Relaxed structures from a DFT study of Sn on Ga's site next to interstitial N in GaN (P63mc)

They can include metastable forms, forms that only their symmetry keeps from distorting, and reference structures, such as a clean host or a free molecule. Many lattices were held, and may come from another functional. Learned potentials proposed many of the starting structures, and made any amorphous part.

A supercell with the defect (77 Ga, 79 N and 1 Sn atoms), relaxed in r2SCAN:
157
Lattice="11.1438 -2.7574 5.1846 -1.592 -8.2721 10.3692 6.3679 -5.5148 -10.3692" pbc="T T T"
N 7.983 -6.467 -8.417
Ga 6.362 -7.336 -7.769
N 9.55 -7.359 -5.825
N 12.72 -7.359 -5.832
N 6.364 -7.346 -5.822
N 4.745 -4.624 -5.784
Ga 6.377 -9.185 -5.196
Ga 9.552 -9.193 -5.179
Ga 4.767 -6.452 -5.163
Ga 7.961 -6.452 -5.162
Ga 11.135 -6.439 -5.178
N 6.366 -3.678 -3.265
N 6.388 -9.177 -3.247
N 9.543 -9.194 -3.225
N 12.713 -9.202 -3.226
N 15.889 -9.224 -3.231
N 4.77 -6.438 -3.221
N 7.943 -6.434 -3.221
N 11.079 -6.432 -3.232
N 14.157 -6.44 -3.224
N 3.179 -3.676 -3.226
Ga 4.787 -10.065 -2.649
Ga 7.957 -10.113 -2.584
Ga 11.127 -10.121 -2.587
Ga 14.295 -10.138 -2.589
Ga 9.518 -7.357 -2.581
Ga 12.633 -7.365 -2.577
Ga 6.361 -7.345 -2.585
Ga 4.78 -4.591 -2.607
Ga 7.956 -4.587 -2.61
Ga 15.68 -7.438 -2.518
N 6.458 -12.932 -0.709
N 4.781 -9.969 -0.7
N 4.785 -4.586 -0.653
N 7.964 -4.584 -0.656
N 7.951 -10.117 -0.629
N 11.137 -10.114 -0.634
N 14.317 -10.112 -0.639
N 9.541 -7.355 -0.631
N 12.714 -7.358 -0.626
N 3.175 -7.315 -0.644
N 6.373 -7.32 -0.642
N 11.146 -4.602 -0.647
N 3.204 -1.848 -0.647
Ga 8.004 -11.956 0.026
Ga 11.16 -11.952 0.002
Sn 4.78 -11.907 -0.041
Ga 14.325 -11.949 -0.013
Ga 9.55 -9.192 0.013
Ga 12.726 -9.193 0.009
Ga 3.163 -9.133 0.026
Ga 6.4 -9.136 0.027
Ga 4.777 -6.416 0
Ga 7.962 -6.412 0.002
Ga 11.13 -6.434 0.01
Ga 14.306 -6.431 0.011
Ga 3.194 -3.682 -0.009
Ga 6.374 -3.672 -0.009
Ga 1.617 -0.958 0
N 14.336 -11.932 1.936
N 3.99 -11.676 1.873
N 5.562 -11.679 1.872
N 3.191 -3.679 1.944
N 6.38 -3.669 1.945
N 9.563 -3.681 1.928
N 9.569 -14.712 1.951
N 8.131 -11.957 1.961
N 11.21 -11.943 1.953
N 9.554 -9.186 1.961
N 12.732 -9.183 1.957
N 3.152 -9.068 1.957
N 6.403 -9.074 1.959
N 1.568 -6.39 1.952
N 4.779 -6.395 1.951
N 7.982 -6.397 1.951
N 11.142 -6.429 1.959
Ga 9.656 -12.879 2.609
Ga 12.775 -12.867 2.6
Ga 7.938 -10.114 2.58
Ga 11.143 -10.107 2.595
Ga 14.319 -10.097 2.595
Ga 4.776 -9.994 2.603
Ga 3.168 -7.278 2.597
Ga 6.383 -7.284 2.599
Ga 9.55 -7.349 2.593
Ga 12.732 -7.347 2.596
Ga 1.583 -4.567 2.587
Ga 4.784 -4.575 2.592
Ga 7.971 -4.578 2.589
Ga 11.148 -4.592 2.586
Ga 3.209 -1.861 2.594
Ga 6.378 -1.84 2.588
Ga 6.605 -12.954 2.667
N 14.245 -15.686 4.476
N 1.601 -10.117 4.535
N 4.777 -10.103 4.54
N 7.958 -10.114 4.54
N 11.146 -10.109 4.549
N 9.55 -7.35 4.547
N 3.185 -7.338 4.548
N 12.732 -7.337 4.546
N 1.595 -4.586 4.538
N 4.773 -4.591 4.545
N 7.945 -4.605 4.543
N 11.144 -4.588 4.545
N 6.401 -12.895 4.586
N 9.577 -12.873 4.56
N 12.757 -12.873 4.556
N 6.365 -7.343 4.551
Ga 4.776 -11.956 5.136
Ga 12.699 -14.711 5.21
Ga 7.983 -11.944 5.199
Ga 11.159 -11.946 5.2
Ga 3.183 -9.186 5.175
Ga 6.371 -9.189 5.176
Ga 9.549 -9.193 5.181
Ga 12.726 -9.171 5.187
Ga 1.597 -6.423 5.174
Ga 4.776 -6.429 5.187
Ga 7.955 -6.44 5.187
Ga 11.14 -6.43 5.186
Ga 6.359 -3.677 5.191
Ga 9.531 -3.712 5.186
N 7.965 -11.94 7.145
N 11.147 -11.941 7.147
N 3.184 -9.191 7.128
N 6.367 -9.196 7.13
N 9.55 -9.185 7.136
N 1.606 -6.427 7.124
N 4.775 -6.437 7.137
N 7.952 -6.449 7.137
N 11.133 -6.412 7.137
Ga 0.032 -7.375 7.715
Ga 9.554 -12.867 7.771
Ga 12.763 -12.87 7.763
Ga 1.6 -10.112 7.77
Ga 4.776 -10.117 7.757
Ga 7.961 -10.103 7.774
Ga 11.144 -10.103 7.773
Ga 3.19 -7.357 7.771
Ga 6.361 -7.363 7.769
Ga 9.552 -7.349 7.773
N 4.782 -10.111 9.713
N 7.966 -10.104 9.731
N 11.147 -10.108 9.732
N 3.209 -7.359 9.721
N 6.374 -7.355 9.718
N 9.557 -7.349 9.73
Ga 7.965 -11.951 10.347
Ga 11.149 -11.959 10.344
Ga 3.197 -9.192 10.366
Ga 6.365 -9.188 10.353
Ga 9.557 -9.187 10.365
N 11.15 -11.966 12.296
N 6.367 -9.182 12.304
N 9.561 -9.182 12.339
Ga 7.943 -10.124 12.9
